Relaxed structures: P63/mmc VP(10-10) on C2/m Lu2Si2O7(110)

4 cells of VP(10-10) on 3 of Lu2Si2O7(110), with [1-21-3] along [1-12]; the film is strained by +2.1% and −3.0% in the plane and +0.7% along its normal. The learned potential PET-MAD placed the film on the substrate, for up to three pairs of terminations. DFT then relaxed up to 6 Å on each side of the interface, with the rest of the substrate held and the rest of the film rigid, and the same atoms of each slab alone.

The interface (24 Lu, 84 O, 40 P, 24 Si and 40 V atoms), relaxed in r2SCAN+rVV10:
212
Lattice="3.995 5.4596 0 -10.1031 5.4596 0 0 0 48" pbc="T T F"
O -0.392 2.679 6.893
O -5.796 8.139 6.893
O -1.096 8.139 6.893
O -7.346 5.825 7.148
O -2.647 5.825 7.148
O 2.053 5.825 7.148
Lu -3.597 3.997 7.549
Lu 1.102 3.997 7.549
Lu -4.301 9.456 7.549
Si -1.235 1.651 7.807
Si -6.639 7.111 7.807
Si -1.94 7.111 7.807
O -2.353 2.632 8.568
O -7.756 8.091 8.568
O -3.057 8.091 8.568
O -0.278 1.124 9.057
O -5.681 6.584 9.057
O -0.982 6.584 9.057
O -4.287 4.348 9.499
O 0.413 4.348 9.499
O -4.991 9.807 9.499
Si -9.863 5.544 10.191
Si -5.164 5.544 10.191
Si -0.464 5.544 10.191
Lu -2.841 2.991 10.658
Lu 1.858 2.991 10.658
Lu -3.546 8.451 10.658
O -6.406 4.867 10.984
O -1.707 4.867 10.984
O 2.993 4.867 10.984
O -8.955 6.459 11.187
O -4.256 6.459 11.187
O 0.444 6.459 11.187
O -1.418 2.264 12.268
O -3.983 3.923 12.287
O 0.716 3.923 12.287
O -6.822 7.723 12.268
O -2.123 7.723 12.268
O -4.687 9.383 12.287
Lu -7.517 5.715 12.705
Lu -2.817 5.715 12.705
Lu 1.882 5.715 12.705
Si -5.191 3.274 13.153
Si -0.491 3.274 13.153
Si -5.895 8.733 13.153
O -6.118 4.406 13.875
O -1.418 4.406 13.875
O -6.822 9.866 13.875
O 0.237 2.402 14.315
O -5.167 7.862 14.315
O -0.468 7.862 14.315
O -8.211 5.858 14.755
O -3.512 5.858 14.755
O 1.187 5.858 14.755
Si 0.964 1.531 15.477
Si -4.439 6.991 15.477
Si 0.26 6.991 15.477
Lu -6.812 4.549 15.925
Lu -2.113 4.549 15.925
Lu 2.586 4.549 15.925
O -0.243 0.881 16.343
O -5.647 6.341 16.343
O -0.948 6.341 16.343
O -2.808 2.541 16.362
O -8.211 8.001 16.362
O -3.512 8.001 16.362
O -5.413 3.792 17.51
O -0.714 3.792 17.51
O -7.978 5.452 17.529
O -3.279 5.452 17.529
O 1.421 5.452 17.529
O -6.118 9.252 17.51
Lu -1.409 1.784 17.946
Lu -6.812 7.244 17.946
Lu -2.113 7.244 17.946
Si -4.486 4.802 18.395
Si 0.213 4.802 18.395
Si -5.191 10.262 18.395
O -0.01 0.475 19.116
O -5.413 5.935 19.116
O -0.714 5.935 19.116
O -3.758 3.931 19.556
O 0.941 3.931 19.556
O -4.463 9.391 19.556
O -2.103 1.927 19.996
O -7.507 7.387 19.996
O -2.808 7.387 19.996
Si -3.031 3.06 20.718
Si 1.669 3.06 20.718
Si -3.735 8.519 20.718
Lu -0.704 0.618 21.167
Lu -6.108 6.078 21.167
Lu -1.409 6.078 21.167
O -4.238 2.41 21.584
O 0.461 2.41 21.584
O -6.803 4.07 21.603
O -2.103 4.07 21.603
O 2.596 4.07 21.603
O -4.942 7.87 21.584
O -9.305 5.315 22.541
O -0.028 5.336 22.634
O -4.743 5.353 22.72
O -7.207 7.002 22.807
O -1.777 1.39 22.903
O -2.578 6.968 22.926
Lu -6.041 8.822 23.134
Lu -5.357 3.317 23.201
Lu -0.659 3.308 23.175
Si -8.416 6.227 23.547
Si 0.916 6.208 23.637
Si -3.84 6.288 23.718
O 0.787 1.869 24.332
O 0.13 7.453 24.344
O -7.709 5.114 24.536
O -4.78 7.411 24.482
O 1.303 4.975 24.679
O -3.266 5.161 24.758
O -6.348 9.591 25.12
O -1.249 3.527 25.226
O -5.726 3.65 25.358
Si -6.875 4.686 25.858
Si -2.191 4.69 25.899
Si 2.419 4.741 25.871
Lu 0.126 2.233 26.303
O -1.289 5.951 26.294
Lu -0.376 7.815 26.374
Lu -5.755 7.932 26.396
O 2.604 6.19 26.555
O -6.391 5.957 26.702
O 2.106 3.386 26.774
O -3.901 9.171 26.762
O -3.077 3.963 27.08
P -0.538 3.638 28.516
P -9.101 6.264 28.472
P -3.661 9.064 28.483
P -2.156 6.493 28.558
V -2.721 4.337 29.214
V 1.563 2.912 29.411
V -7.007 5.645 29.43
V -1.127 1.56 29.451
V -0.051 5.676 29.501
V -4.225 7.096 29.52
V -1.564 8.41 29.506
V -5.721 9.774 29.538
P -3.317 2.289 30.183
P -4.839 5 30.231
P 2.171 4.981 30.229
P -6.405 7.704 30.245
P 0.202 2.253 31.172
P -8.355 4.985 31.216
P -1.381 4.988 31.172
P -2.876 7.728 31.246
V -1.954 2.924 32.069
V -6.213 4.317 32.108
V 0.799 4.314 32.082
V -3.5 5.671 32.12
V 3.559 5.661 32.087
V -7.755 7.039 32.094
V -0.703 7.04 32.079
V -5.032 8.406 32.116
P -4.08 3.615 33.015
P -5.624 6.357 33.031
P 1.427 6.35 33.015
P -7.165 9.086 33.022
P -0.571 3.621 33.912
P -9.147 6.351 33.912
P -2.098 6.351 33.912
P -3.625 9.081 33.912
V -1.188 1.575 34.834
V 1.574 2.939 34.834
V -2.715 4.305 34.834
V -7.002 5.669 34.834
V 0.047 5.669 34.834
V -4.242 7.034 34.834
V -1.48 8.399 34.834
V -5.769 9.764 34.834
P -3.332 2.256 35.755
P -4.859 4.986 35.755
P 2.19 4.986 35.755
P -6.386 7.716 35.755
P 0.193 2.257 36.632
P -8.383 4.987 36.632
P -1.334 4.987 36.632
P -2.861 7.717 36.632
V -0.404 0.22 37.551
V -1.931 2.95 37.551
V -6.26 4.294 37.551
V 0.789 4.294 37.551
V -3.458 5.68 37.551
V -7.787 7.024 37.551
V -0.738 7.024 37.551
V -4.985 8.409 37.551
P -4.095 3.622 38.4
P -5.622 6.351 38.4
P 1.427 6.351 38.4
P -7.149 9.081 38.4
P -0.57 3.623 39.463
P -9.146 6.352 39.463
P -2.097 6.352 39.463
P -3.624 9.082 39.463
V -1.276 1.525 40.166
V -5.385 2.99 40.168
V 1.664 2.99 40.168
V -2.803 4.254 40.166
V -6.912 5.72 40.168
V 0.137 5.72 40.168
V -4.33 6.984 40.166
V -5.857 9.714 40.166
P -3.332 2.26 41.263
P -4.859 4.99 41.263
P 2.19 4.99 41.263
P -6.386 7.719 41.263

The strained slab of P63/mmc VP(10-10) alone (40 P and 40 V atoms), relaxed in r2SCAN+rVV10:
80
Lattice="3.995 5.4596 0 -10.1031 5.4596 0 0 0 25.92" pbc="T T F"
P -0.494 3.564 6.546
P -9.069 6.293 6.546
P -2.02 6.293 6.546
P -3.547 9.023 6.546
V -1.05 1.547 7.585
V 1.59 2.85 7.584
V -2.577 4.277 7.585
V -6.986 5.58 7.585
V 0.063 5.58 7.585
V -4.104 7.006 7.585
V -1.464 8.31 7.585
V -5.63 9.736 7.584
P -3.254 2.199 8.35
P -4.781 4.928 8.35
P 2.268 4.928 8.35
P -6.309 7.658 8.35
P 0.27 2.198 9.331
P -8.306 4.928 9.331
P -1.257 4.928 9.331
P -2.784 7.658 9.331
V -1.89 2.875 10.226
V -6.146 4.252 10.226
V 0.903 4.252 10.225
V -3.417 5.605 10.226
V 3.632 5.605 10.226
V -7.673 6.981 10.226
V -0.624 6.982 10.226
V -4.944 8.334 10.226
P -4.018 3.563 11.145
P -5.545 6.293 11.145
P 1.504 6.293 11.145
P -7.072 9.023 11.145
P -0.493 3.563 12.039
P -9.069 6.293 12.039
P -2.02 6.293 12.039
P -3.547 9.022 12.039
V -1.11 1.516 12.961
V 1.651 2.881 12.961
V -2.637 4.246 12.961
V -6.925 5.611 12.961
V 0.124 5.611 12.961
V -4.164 6.976 12.961
V -1.403 8.34 12.961
V -5.691 9.706 12.961
P -3.255 2.198 13.882
P -4.782 4.928 13.882
P 2.267 4.928 13.882
P -6.309 7.657 13.882
P 0.27 2.199 14.759
P -8.306 4.929 14.759
P -1.257 4.929 14.759
P -2.784 7.658 14.759
V -1.854 2.892 15.678
V -6.182 4.236 15.678
V 0.867 4.236 15.678
V -3.381 5.621 15.678
V 3.668 5.621 15.678
V -7.709 6.965 15.678
V -0.66 6.965 15.678
V -4.908 8.351 15.678
P -4.018 3.563 16.527
P -5.545 6.293 16.527
P 1.504 6.293 16.527
P -7.072 9.023 16.527
P -0.493 3.564 17.59
P -9.069 6.294 17.59
P -2.02 6.294 17.59
P -3.547 9.024 17.59
V -1.199 1.466 18.293
V -5.307 2.931 18.295
V 1.742 2.931 18.295
V -2.726 4.196 18.293
V -6.834 5.661 18.295
V 0.215 5.661 18.295
V -4.253 6.926 18.293
V -5.78 9.656 18.293
P -3.255 2.201 19.39
P -4.782 4.931 19.39
P 2.267 4.931 19.39
P -6.309 7.661 19.39
